Relaxed crystal structures

Sr3As4 (Fdd2), relaxed in r2SCAN:
{"group": "Fdd2", "cell": {"a": 14.934, "b": 17.95, "c": 6.012}, "sites": [["Sr", "8a", 0, 0, 0], ["Sr", "16b", 0.0022, 0.1673, 0.4727], ["As", "16b", 0.0864, 0.3294, 0.4813], ["As", "16b", 0.0854, 0.4978, 0.0001]]}

Bi(N3)3 (P-1), relaxed in r2SCAN:
{"group": "P-1", "cell": {"a": 6.522, "b": 6.876, "c": 6.907, "alpha": 80.49, "beta": 68.16, "gamma": 83.08}, "sites": [["Bi", "2i", 0.1835, 0.4254, 0.194], ["N", "2i", 0.1205, 0.6676, 0.4256], ["N", "2i", 0.1319, 0.3898, 0.8542], ["N", "2i", 0.1866, 0.8304, 0.356], ["N", "2i", 0.1974, 0.9093, 0.7925], ["N", "2i", 0.2519, 0.9838, 0.2916], ["N", "2i", 0.2714, 0.3401, 0.6944], ["N", "2i", 0.2937, 0.796, 0.8712], ["N", "2i", 0.3945, 0.6725, 0.955], ["N", "2i", 0.3985, 0.2946, 0.5413]]}

Ba3P14 (P21/c), relaxed in r2SCAN:
{"group": "P2_1/c", "cell": {"a": 6.563, "b": 13.136, "c": 12.097, "beta": 122.28}, "sites": [["Ba", "2a", 0, 0, 0], ["Ba", "4e", 0.1783, 0.1518, 0.3841], ["P", "4e", 0.0534, 0.1512, 0.6494], ["P", "4e", 0.263, 0.2247, 0.1431], ["P", "4e", 0.2807, 0.011, 0.686], ["P", "4e", 0.296, 0.0864, 0.8557], ["P", "4e", 0.3732, 0.7141, 0.7258], ["P", "4e", 0.3884, 0.6815, 0.5525], ["P", "4e", 0.4083, 0.5632, 0.8142]]}

Sr3P4 (Fdd2), relaxed in r2SCAN:
{"group": "Fdd2", "cell": {"a": 14.334, "b": 17.422, "c": 5.857}, "sites": [["Sr", "8a", 0, 0, 0], ["Sr", "16b", -0.0019, 0.1683, 0.4933], ["P", "16b", 0.092, 0.3268, 0.5053], ["P", "16b", 0.0804, 0.5011, -0.0025]]}
